Relaxed structures from a DFT study of a vacancy of S next to a vacancy of S in ZnS (F-43m)

They can include metastable forms and reference structures, such as a clean host or a free molecule. Learned potentials proposed many of the starting structures, and made any amorphous part.

A periodic cell (S126Zn128, charge +2), relaxed in r2SCAN:
254
Lattice="-10.7804 10.7804 10.7804 10.7804 -10.7804 10.7804 10.7804 10.7804 -10.7804" pbc="T T T"
Zn 10.782 8.087 -8.077
S 9.435 6.742 -6.731
S 6.739 9.426 -6.737
S 9.437 12.096 -6.736
S 6.728 14.797 -6.704
Zn 10.782 5.396 -5.383
Zn 8.082 8.079 -5.381
Zn 5.393 10.765 -5.392
Zn 10.796 10.753 -5.374
Zn 8.097 13.407 -5.39
S 14.827 4.046 -4.039
S 6.73 6.731 -4.038
S 12.135 6.74 -4.036
S 9.433 9.427 -4.034
S 6.734 12.117 -4.034
S 4.044 14.82 -4.039
Zn 5.393 2.697 -2.698
Zn 10.784 2.706 -2.698
Zn 16.173 2.699 -2.696
Zn 8.084 5.379 -2.703
Zn 13.485 5.398 -2.693
Zn 5.382 8.073 -2.683
Zn 10.783 8.079 -2.687
Zn 8.081 10.76 -2.685
Zn 5.391 13.472 -2.691
S 9.429 6.73 -1.353
S 4.043 1.355 -1.348
S 9.445 1.37 -1.327
S 6.728 4.046 -1.346
S 12.137 4.049 -1.349
S 4.011 6.74 -1.331
S 6.727 9.424 -1.34
S 4.039 12.127 -1.346
S 9.42 12.11 -1.329
S 6.734 14.815 -1.336
S 4.036 17.508 -1.336
Zn 5.386 0.011 0.006
Zn 10.788 0.011 0.016
Zn 18.874 2.649 -0.044
Zn 2.692 2.703 -0.003
Zn 8.076 2.713 0.012
Zn 13.485 2.704 -0.005
Zn 5.376 5.392 0.002
Zn 10.779 5.392 -0.004
Zn 2.674 8.064 0.038
Zn 8.086 8.077 0
Zn 5.387 10.776 0.005
Zn 10.784 10.767 0.014
Zn 2.721 13.51 -0.009
Zn 8.081 13.466 0.021
S 14.827 -1.344 1.35
S 1.351 1.339 1.342
S 17.524 1.346 1.344
S -1.309 4.018 1.318
S 14.852 4.061 1.347
S 6.73 6.736 1.345
S 12.13 6.742 1.344
S 9.436 -1.337 1.355
S 6.719 1.369 1.351
S 12.141 1.361 1.351
S 3.98 4.094 1.359
S 9.433 4.052 1.351
S 1.159 6.888 1.398
S 4.025 9.43 1.35
S 9.427 9.429 1.352
S 1.354 12.147 1.36
S 6.727 12.121 1.357
S 4.044 14.828 1.362
S 1.347 17.521 1.351
Zn -0.349 8.748 2.033
Zn -2.477 10.573 2.554
Zn 5.388 -2.695 2.7
Zn 2.697 -0.013 2.694
Zn 8.075 0.015 2.693
Zn 13.469 -0.007 2.691
Zn 18.86 -0.028 2.682
Zn -0.008 2.636 2.699
Zn 5.36 2.73 2.685
Zn 10.778 2.701 2.692
Zn 16.137 2.651 2.688
Zn 8.081 5.394 2.695
Zn 13.461 5.384 2.681
Zn 2.624 5.505 2.661
Zn 5.4 8.095 2.686
Zn 10.778 8.086 2.695
Zn 2.674 10.743 2.716
Zn 8.086 10.781 2.704
Zn -0.019 13.509 2.698
Zn 5.382 13.464 2.708
Zn -2.693 16.187 2.697
Zn 2.692 16.182 2.706
S 1.158 9.382 3.892
S 12.127 -1.35 4.04
S 6.739 -1.344 4.038
S 4.05 1.339 4.033
S 9.428 1.358 4.038
S 1.35 4.038 4.008
S 12.13 4.046 4.041
S 6.72 4.053 4.039
S 9.429 6.742 4.038
S 14.809 6.736 4.045
S 4.017 6.759 4.022
S 6.73 9.436 4.045
S -1.353 12.08 3.973
S 4.011 12.112 4.04
S -4.03 14.815 4.031
S 1.344 14.823 4.045
S 6.73 14.819 4.05
S 4.048 -4.04 4.052
S 1.363 -1.356 4.055
S 14.816 1.336 4.053
Zn 2.623 8.12 5.276
Zn 0.026 10.811 5.336
Zn 5.397 -5.384 5.399
Zn 2.72 -2.693 5.416
Zn 8.088 -2.696 5.374
Zn 13.472 -2.705 5.379
Zn 5.398 -0.005 5.393
Zn 10.779 0.007 5.372
Zn 2.728 2.665 5.385
Zn 8.073 2.699 5.381
Zn 13.47 2.699 5.385
Zn 5.374 5.402 5.379
Zn 10.779 5.402 5.378
Zn 16.126 5.395 5.386
Zn 8.081 8.086 5.386
Zn 5.376 10.779 5.389
Zn -2.689 13.454 5.356
Zn 2.694 13.482 5.396
Zn -5.384 16.162 5.384
Zn 0.323 5.05 5.731
Zn -3.007 8.41 5.741
S 6.751 -4.031 6.747
S 12.125 -4.045 6.738
S 14.824 -1.362 6.733
S 9.433 -1.341 6.722
S 1.357 1.347 6.741
S 6.74 1.346 6.743
S 12.125 1.351 6.734
S 4.035 4.046 6.734
S 9.419 4.06 6.721
S 6.72 6.742 6.728
S 12.13 6.74 6.735
S 1.35 6.773 6.743
S -6.709 9.434 6.72
S 3.979 9.422 6.686
S 9.433 9.43 6.729
S -4.027 12.12 6.729
S 1.338 12.123 6.727
S 6.727 12.126 6.735
S -6.734 14.82 6.735
S -1.351 14.804 6.718
S 9.429 -6.718 6.757
S 4.083 -1.352 6.773
S -1.377 4.011 6.77
S -4.052 6.704 6.765
S -1.308 9.463 6.763
Zn 10.784 2.738 8.043
Zn 8.091 -5.355 8.108
Zn 13.475 -5.396 8.079
Zn 5.459 -2.68 8.136
Zn 10.761 -2.698 8.053
Zn 2.714 -0.008 8.096
Zn 8.078 -0.022 8.072
Zn 13.502 0.009 8.051
Zn 0.011 2.643 8.138
Zn 5.392 2.694 8.087
Zn 2.728 5.396 8.116
Zn 8.073 5.4 8.082
Zn 13.47 5.396 8.082
Zn -5.424 8.093 8.13
Zn -0.008 8.082 8.144
Zn 5.36 8.096 8.051
Zn 10.778 8.089 8.08
Zn -8.076 10.786 8.077
Zn -2.687 10.824 8.132
Zn 2.692 10.783 8.077
Zn 8.076 10.768 8.068
Zn -2.683 5.391 8.154
S 6.753 -6.729 9.441
S 12.118 -6.727 9.439
S 4.059 -4.022 9.437
S 12.135 -1.36 9.414
S 1.352 -1.346 9.436
S 4.067 1.336 9.445
S 9.414 1.38 9.401
S 1.357 4.039 9.434
S 6.74 4.038 9.435
S 12.125 4.047 9.43
S 4.05 6.748 9.441
S 9.428 6.743 9.423
S -9.42 9.43 9.419
S -4.037 9.437 9.435
S 1.351 9.439 9.442
S 6.719 9.43 9.412
S 4.042 12.129 9.426
S 9.445 12.108 9.411
S 9.427 -3.972 9.482
S 6.85 -1.365 9.532
S -1.343 6.736 9.466
Zn 11.014 0.26 10.52
Zn 5.395 -5.366 10.752
Zn 10.806 -5.336 10.751
Zn 2.696 -2.688 10.786
Zn 5.428 -0.003 10.783
Zn 2.714 2.685 10.788
Zn 8.078 2.709 10.802
Zn -5.388 5.392 10.797
Zn 0.015 5.374 10.808
Zn 5.398 5.388 10.786
Zn 10.779 5.409 10.774
Zn -8.092 8.09 10.787
Zn -2.701 8.099 10.809
Zn 2.697 8.087 10.794
Zn 8.075 8.088 10.765
Zn 5.386 10.775 10.77
Zn 10.788 10.765 10.77
Zn 8.306 -2.552 10.992
S 6.792 -3.985 12.14
S 4.064 -1.349 12.13
S 6.849 1.25 12.145
S 1.352 1.345 12.127
S -1.348 4.034 12.135
S 4.083 4.008 12.132
S 9.433 4.059 12.122
S -4.042 6.737 12.136
S 1.363 6.726 12.137
S 6.739 6.743 12.125
S -6.734 9.431 12.125
S 9.436 9.425 12.118
Zn 7.773 -5.74 13.151
Zn 5.356 -2.712 13.493
Zn 2.696 -0.005 13.468
Zn 5.458 2.645 13.461
Zn 0.003 2.687 13.482
Zn -2.698 5.381 13.482
Zn 2.72 5.365 13.474
Zn 0.002 8.077 13.475
Zn 5.388 8.081 13.475
S 6.792 -1.36 14.767
S 1.349 -1.343 14.82
S 4.058 1.344 14.803
S -1.351 1.353 14.832
S 1.354 4.037 14.821
S -1.346 6.731 14.82
S 4.047 6.729 14.821
Zn 5.395 0.029 16.147
Zn 2.681 -2.681 16.177
Zn -0.002 0.004 16.169
Zn -2.696 2.704 16.183
Zn 2.704 2.694 16.163
Zn 0.001 5.384 16.165
S 1.356 1.35 17.513
Zn 0.003 2.699 18.856

A periodic cell (S126Zn128, charge +2), relaxed in r2SCAN:
254
Lattice="-10.7804 10.7804 10.7804 10.7804 -10.7804 10.7804 10.7804 10.7804 -10.7804" pbc="T T T"
Zn 10.785 8.087 -8.079
S 9.437 6.743 -6.731
S 6.735 9.428 -6.735
S 9.436 12.095 -6.737
S 6.737 14.806 -6.718
Zn 5.386 5.402 -5.387
Zn 10.794 5.404 -5.387
Zn 8.085 8.083 -5.384
Zn 5.386 10.765 -5.386
Zn 10.795 10.752 -5.377
Zn 8.094 13.41 -5.396
S 14.827 4.043 -4.042
S 9.446 4.062 -4.027
S 6.736 6.739 -4.038
S 12.144 6.743 -4.033
S 9.434 9.428 -4.034
S 6.733 12.12 -4.037
S 4.044 14.819 -4.041
Zn 5.385 2.704 -2.686
Zn 10.797 2.702 -2.697
Zn 16.174 2.698 -2.698
Zn 8.082 5.404 -2.681
Zn 13.496 5.399 -2.69
Zn 5.386 8.083 -2.691
Zn 10.785 8.081 -2.689
Zn 8.079 10.762 -2.687
Zn 5.384 13.466 -2.687
S 4.038 6.724 -1.352
S 9.451 1.372 -1.328
S 6.736 4.044 -1.344
S 12.146 4.05 -1.348
S 9.436 6.742 -1.341
S 6.728 9.427 -1.34
S 4.034 12.123 -1.343
S 9.421 12.109 -1.33
S 6.731 14.813 -1.339
S 4.03 17.498 -1.333
Zn 5.388 0.006 0.008
Zn 10.793 0.011 0.016
Zn 18.874 2.647 -0.044
Zn 2.697 2.692 -0.002
Zn 8.083 2.712 0.015
Zn 13.5 2.711 -0.003
Zn 5.386 5.387 0.005
Zn 10.782 5.388 -0.003
Zn 2.699 8.054 -0.007
Zn 8.084 8.083 0.006
Zn 13.472 8.086 0.001
Zn 5.38 10.772 0.007
Zn 10.781 10.763 0.013
Zn 2.669 13.453 -0.003
Zn 8.077 13.463 0.018
Zn 5.376 16.151 0.02
Zn 2.689 18.867 0.008
S 9.433 -1.336 1.349
S 14.825 -1.342 1.347
S 1.352 1.335 1.343
S 17.522 1.343 1.342
S 6.729 1.36 1.348
S 12.147 1.366 1.347
S -1.306 4.015 1.313
S 14.871 4.076 1.342
S 6.733 6.734 1.348
S 12.132 6.737 1.346
S 4.019 9.425 1.345
S 1.289 12.081 1.332
S 4.006 4.067 1.354
S 9.437 4.05 1.352
S 1.245 6.8 1.353
S 9.43 9.427 1.357
S 6.726 12.119 1.354
S 4.017 14.8 1.351
S 1.347 17.519 1.352
Zn -0.151 8.71 1.802
Zn 5.392 -2.698 2.699
Zn 10.774 -2.695 2.697
Zn 2.7 -0.016 2.695
Zn 8.08 0.012 2.696
Zn 13.47 -0.004 2.693
Zn 18.857 -0.028 2.683
Zn -0.009 2.635 2.697
Zn 5.378 2.714 2.69
Zn 10.782 2.698 2.693
Zn 16.14 2.654 2.686
Zn 8.083 5.392 2.698
Zn 13.467 5.38 2.682
Zn 2.667 5.463 2.667
Zn 5.394 8.096 2.68
Zn 10.776 8.075 2.698
Zn 2.653 10.753 2.701
Zn 8.082 10.779 2.7
Zn 0.017 13.515 2.659
Zn 5.372 13.46 2.7
Zn -2.694 16.193 2.697
Zn 2.698 16.177 2.699
Zn -2.908 11.061 2.928
S 1.139 9.36 3.855
S 4.049 -4.043 4.048
S 6.743 -1.349 4.038
S 12.125 -1.346 4.039
S 4.056 1.332 4.036
S 9.432 1.355 4.039
S 1.356 4.027 4.009
S 6.728 4.046 4.044
S 12.134 4.044 4.042
S 9.434 6.729 4.048
S 4.025 6.752 4.024
S 6.73 9.432 4.042
S 4.006 12.104 4.031
S 9.429 12.128 4.044
S -4.041 14.834 4.041
S 1.348 14.824 4.042
S 6.724 14.814 4.042
S 1.366 -1.358 4.056
S 14.817 1.34 4.052
S -1.328 12.179 4.059
Zn 2.613 8.121 5.251
Zn 0.037 10.775 5.328
Zn 5.397 -5.386 5.395
Zn 2.728 -2.693 5.416
Zn 8.093 -2.694 5.382
Zn 13.475 -2.694 5.38
Zn 5.405 -0.011 5.396
Zn 10.776 0.003 5.381
Zn 2.732 2.657 5.385
Zn 8.083 2.697 5.388
Zn 13.464 2.692 5.393
Zn 5.38 5.399 5.38
Zn 10.775 5.379 5.396
Zn 16.126 5.388 5.377
Zn 8.081 8.082 5.381
Zn 13.459 8.087 5.39
Zn 5.372 10.775 5.381
Zn 10.775 10.778 5.384
Zn -2.702 13.533 5.428
Zn 2.699 13.478 5.389
Zn 8.078 13.475 5.391
Zn 0.325 5.048 5.724
Zn -3.004 8.421 5.766
S 9.428 -6.734 6.741
S 12.136 -4.055 6.72
S 6.75 -4.035 6.743
S 14.816 -1.353 6.741
S 9.436 -1.345 6.732
S 1.355 1.344 6.74
S 6.744 1.343 6.745
S 12.121 1.345 6.74
S 4.035 4.045 6.732
S 6.724 6.74 6.727
S 12.13 6.731 6.735
S 1.348 6.775 6.734
S -6.734 9.422 6.74
S 3.973 9.417 6.674
S 9.432 9.427 6.726
S -4.034 12.129 6.738
S 1.337 12.115 6.715
S 6.723 12.122 6.73
S 4.091 -1.355 6.777
S -1.378 4.012 6.763
S 9.431 4.028 6.75
S -4.057 6.706 6.759
S -1.305 9.471 6.77
Zn 10.795 -2.705 8.049
Zn 5.358 8.098 8.04
Zn 8.092 -5.373 8.088
Zn 13.477 -5.398 8.072
Zn 5.475 -2.679 8.143
Zn 2.713 -0.011 8.09
Zn 8.084 -0.009 8.085
Zn 13.476 0.006 8.079
Zn 0.007 2.642 8.132
Zn 5.395 2.692 8.081
Zn 10.778 2.677 8.1
Zn -2.687 5.387 8.149
Zn 2.727 5.398 8.108
Zn 8.081 5.397 8.073
Zn 13.463 5.38 8.087
Zn -5.429 8.083 8.138
Zn -0.003 8.075 8.146
Zn 10.778 8.085 8.076
Zn -8.093 10.785 8.091
Zn -2.689 10.832 8.14
Zn 2.696 10.783 8.07
Zn 8.074 10.766 8.063
S 12.134 -6.755 9.418
S 6.755 -6.73 9.44
S 4.071 -4.02 9.443
S 9.454 -4.016 9.435
S 12.129 -1.366 9.423
S 1.354 -1.346 9.435
S 4.062 1.337 9.438
S 1.35 4.043 9.424
S 6.738 4.043 9.428
S 12.117 4.036 9.437
S 9.428 6.742 9.421
S 4.047 6.753 9.432
S -4.037 9.433 9.432
S 1.352 9.441 9.436
S 6.716 9.428 9.406
S 12.132 9.425 9.426
S -6.736 12.126 9.432
S 4.043 12.128 9.422
S 9.441 12.103 9.41
S 6.869 -1.369 9.543
S 9.43 1.308 9.471
S -1.347 6.735 9.46
Zn 10.817 -5.371 10.722
Zn 5.434 -5.339 10.761
Zn 10.73 -0.092 10.779
Zn 5.407 -0.032 10.76
Zn 2.702 2.685 10.778
Zn 8.108 2.725 10.767
Zn 0.01 5.374 10.804
Zn 5.4 5.4 10.776
Zn 10.781 5.41 10.771
Zn -2.704 8.092 10.809
Zn 2.696 8.091 10.79
Zn 8.075 8.089 10.76
Zn 5.386 10.774 10.766
Zn 10.782 10.764 10.774
Zn 8.469 -2.495 10.934
S 6.869 -3.933 12.117
S 4.056 -1.349 12.129
S 1.351 1.345 12.123
S 6.728 1.37 12.109
S -1.351 4.034 12.131
S 4.036 4.056 12.114
S 9.43 4.064 12.123
S -4.05 6.727 12.13
S 1.346 6.742 12.128
S 6.739 6.745 12.123
S -6.732 9.428 12.125
S 9.432 9.424 12.12
Zn 7.784 -5.715 13.142
Zn 5.365 -2.732 13.444
Zn 2.687 -0.004 13.47
Zn -0.002 2.687 13.478
Zn 5.367 2.739 13.476
Zn -2.702 5.38 13.481
Zn 2.69 5.397 13.479
Zn 5.388 8.086 13.473
S 4.043 -4.039 14.813
S 6.733 -1.354 14.811
S 1.349 -1.35 14.818
S 4.041 1.356 14.809
S 1.346 4.039 14.816
S -1.351 6.732 14.817
S 4.044 6.739 14.818
Zn 5.334 0.046 16.201
Zn 2.686 2.703 16.171
Zn -0.005 5.384 16.162
S 1.352 1.34 17.509
S 4.048 4.037 17.51
Zn -0.002 2.688 18.847

A periodic cell (S126Zn128, charge +2), relaxed in HSE06:
254
Lattice="-10.8506 10.8506 10.8506 10.8506 -10.8506 10.8506 10.8506 10.8506 -10.8506" pbc="T T T"
S 9.492 6.786 -6.778
S 6.776 9.492 -6.775
S 9.494 12.181 -6.781
S 6.766 14.897 -6.756
Zn 10.845 5.433 -5.421
Zn 8.132 8.132 -5.418
Zn 13.558 8.134 -5.434
Zn 5.415 10.831 -5.411
Zn 10.861 10.827 -5.411
Zn 8.147 13.501 -5.426
S 14.925 4.076 -4.065
S 6.77 6.781 -4.063
S 12.205 6.788 -4.069
S 9.491 9.491 -4.063
S 6.776 12.2 -4.063
S 4.071 14.919 -4.068
Zn 5.428 2.716 -2.716
Zn 10.849 2.73 -2.708
Zn 2.716 5.427 -2.716
Zn 8.131 5.425 -2.713
Zn 13.552 5.424 -2.724
Zn 5.41 8.132 -2.701
Zn 10.849 8.135 -2.707
Zn 8.131 10.833 -2.704
Zn 5.421 13.557 -2.707
S 4.068 1.367 -1.357
S 14.921 1.356 -1.356
S 6.768 4.077 -1.352
S 12.211 4.078 -1.351
S 9.491 6.78 -1.358
S 6.77 9.488 -1.35
S 4.062 12.204 -1.355
S 6.778 14.914 -1.351
S 9.503 1.38 -1.333
S 1.345 4.092 -1.345
S 4.035 6.793 -1.336
S 9.482 12.189 -1.339
S 4.061 17.622 -1.349
Zn 18.994 2.655 -0.057
Zn 16.213 5.391 -0.053
Zn 5.42 0.015 0.005
Zn 10.852 0.005 0.013
Zn 2.712 2.729 -0.003
Zn 8.127 2.734 0.012
Zn 13.554 2.705 -0.008
Zn 5.408 5.434 0.003
Zn 10.845 5.431 0
Zn 0.038 5.488 0.006
Zn 2.677 8.13 0.028
Zn 8.135 8.133 0
Zn 13.555 8.143 0.001
Zn 5.417 10.845 0.005
Zn 10.852 10.837 0.015
Zn 0 10.902 0.031
Zn 2.719 13.574 -0.007
Zn 8.133 13.556 0.016
Zn 5.423 16.274 0.012
Zn 2.706 18.991 0.003
Zn 0.012 21.685 -0.011
S 1.359 1.355 1.348
S -1.318 4.037 1.317
S 14.925 -1.354 1.359
S 9.494 -1.349 1.363
S 6.762 1.381 1.359
S 12.21 1.361 1.362
S 17.638 1.357 1.354
S 4.003 4.129 1.37
S 9.493 4.08 1.361
S 14.922 4.064 1.364
S 6.774 6.783 1.355
S 12.209 6.787 1.356
S 1.161 6.961 1.424
S 4.048 9.497 1.361
S 9.492 9.486 1.36
S 1.364 12.22 1.376
S 6.773 12.2 1.36
S -1.353 14.924 1.352
S 4.066 14.919 1.36
S 1.353 17.635 1.354
Zn -0.161 9.01 2.109
Zn -2.356 10.704 2.535
Zn 5.423 -2.71 2.71
Zn 2.713 -0.01 2.705
Zn 8.129 0.018 2.707
Zn 13.556 -0.01 2.709
Zn 18.98 -0.028 2.703
Zn -0.004 2.654 2.722
Zn 10.847 2.721 2.71
Zn 16.234 2.656 2.712
Zn 5.396 2.755 2.699
Zn 8.134 5.434 2.713
Zn 13.545 5.424 2.708
Zn 2.637 5.559 2.678
Zn 10.846 8.136 2.72
Zn 5.43 8.152 2.701
Zn 8.137 10.845 2.713
Zn 2.723 10.856 2.745
Zn 0.011 13.599 2.722
Zn 5.423 13.56 2.713
Zn -2.705 16.283 2.711
Zn 2.712 16.285 2.711
Zn -0.006 18.986 2.711
S 1.36 4.07 4.034
S -3.956 9.505 3.971
S 1.266 9.491 4.01
S -1.334 12.205 4.044
S 4.07 -4.065 4.066
S 1.355 -1.356 4.063
S 6.783 -1.353 4.059
S 12.206 -1.362 4.066
S 14.906 1.34 4.086
S 4.074 1.355 4.051
S 9.49 1.367 4.063
S 6.769 4.079 4.065
S 12.209 4.071 4.073
S 4.053 6.799 4.054
S 9.494 6.778 4.073
S 6.778 9.494 4.07
S 4.067 12.213 4.081
S 9.497 12.2 4.063
S -4.056 14.913 4.06
S 1.364 14.935 4.078
S 6.781 14.916 4.066
Zn 8.138 -2.716 5.4
Zn 13.567 -2.718 5.417
Zn 5.435 0.003 5.413
Zn 10.852 0.01 5.403
Zn 2.75 2.685 5.417
Zn 8.133 2.723 5.416
Zn 13.551 2.712 5.431
Zn 5.417 5.434 5.416
Zn 10.846 5.423 5.431
Zn 16.231 5.439 5.424
Zn 8.136 8.135 5.422
Zn 2.69 8.164 5.355
Zn 5.422 10.846 5.426
Zn 0.039 10.905 5.402
Zn 8.135 13.549 5.41
Zn -2.706 13.561 5.409
Zn 2.715 13.575 5.431
Zn -5.419 16.27 5.42
Zn 5.421 16.272 5.412
Zn 0.331 5.088 5.768
Zn -3.02 8.475 5.755
S 6.783 -4.068 6.77
S 12.207 -4.069 6.779
S 9.492 -1.352 6.757
S 14.899 -1.361 6.798
S 4.062 -1.343 6.766
S 1.36 1.364 6.78
S 6.781 1.361 6.778
S 12.198 1.352 6.785
S -1.383 4.043 6.81
S 4.063 4.073 6.779
S 9.491 4.061 6.788
S -4.073 6.763 6.8
S 1.369 6.811 6.799
S 6.773 6.78 6.776
S 12.212 6.782 6.779
S -6.739 9.5 6.751
S -1.318 9.528 6.808
S 4.037 9.487 6.759
S 9.498 9.489 6.772
S -4.053 12.2 6.774
S 1.362 12.22 6.796
S 6.78 12.203 6.779
S -6.779 14.919 6.78
S -1.361 14.917 6.777
Zn 8.131 -5.465 8.079
Zn 5.4 -2.714 8.091
Zn 10.864 -2.68 8.095
Zn 2.72 0.001 8.147
Zn 8.157 0.009 8.103
Zn 13.546 0.003 8.15
Zn 5.431 2.715 8.14
Zn 10.849 2.707 8.143
Zn 8.136 5.427 8.135
Zn 13.553 5.423 8.138
Zn 5.416 8.143 8.12
Zn 10.851 8.139 8.134
Zn 8.136 10.835 8.119
Zn -8.118 10.855 8.124
Zn 2.715 10.851 8.138
Zn 5.419 13.553 8.126
Zn 0.008 2.663 8.192
Zn -2.702 5.432 8.201
Zn 2.755 5.428 8.179
Zn -5.461 8.148 8.181
Zn -0.009 8.135 8.194
Zn -2.705 10.897 8.186
S 9.512 -4.085 9.444
S 6.788 -6.783 9.491
S 4.064 -4.056 9.482
S 1.359 -1.352 9.494
S 6.772 -1.341 9.47
S 12.159 -1.347 9.529
S 4.089 1.349 9.503
S 9.486 1.33 9.517
S 1.365 4.066 9.496
S 6.788 4.061 9.498
S 12.201 4.066 9.494
S -1.353 6.781 9.525
S 4.085 6.789 9.509
S 9.494 6.784 9.486
S -9.477 9.494 9.476
S -4.066 9.5 9.496
S 1.36 9.497 9.504
S 6.775 9.494 9.482
Zn 7.927 -2.943 10.575
Zn 10.847 5.434 10.846
Zn 8.134 8.136 10.838
Zn 5.423 10.842 10.842
Zn 5.441 0.017 10.88
Zn 2.731 2.707 10.86
Zn 8.135 2.714 10.862
Zn 0.015 5.412 10.877
Zn 5.441 5.419 10.861
Zn 2.717 8.138 10.864
Zn -2.721 8.15 10.876
S 6.77 -4.061 12.208
S 4.082 -1.358 12.207
S 6.908 1.249 12.226
S 1.362 1.354 12.204
S 4.115 4.031 12.213
S -1.355 4.061 12.21
S -4.07 6.779 12.21
S 1.374 6.769 12.215
S 6.788 6.785 12.207
S -6.78 9.494 12.2
S 9.495 9.492 12.195
Zn 7.824 -5.803 13.221
Zn 5.506 2.658 13.547
Zn 5.396 -2.684 13.599
Zn 2.708 -0.001 13.561
Zn 0.005 2.706 13.566
Zn -2.712 5.419 13.563
Zn 2.744 5.401 13.56
Zn 0.004 8.131 13.559
Zn 5.427 8.133 13.564
S 4.066 -4.061 14.915
S 1.361 -1.355 14.918
S 4.093 1.349 14.895
S 1.371 4.06 14.913
S -1.352 6.775 14.913
S 4.075 6.776 14.918
Zn 5.456 0.026 16.231
Zn 2.703 -2.699 16.286
Zn 0.001 0.003 16.276
Zn 2.73 2.71 16.266
Zn 0.012 5.422 16.26
S 1.372 1.357 17.624
S -1.344 4.054 17.612
Zn 0.016 2.715 18.98
S -1.338 1.336 20.319
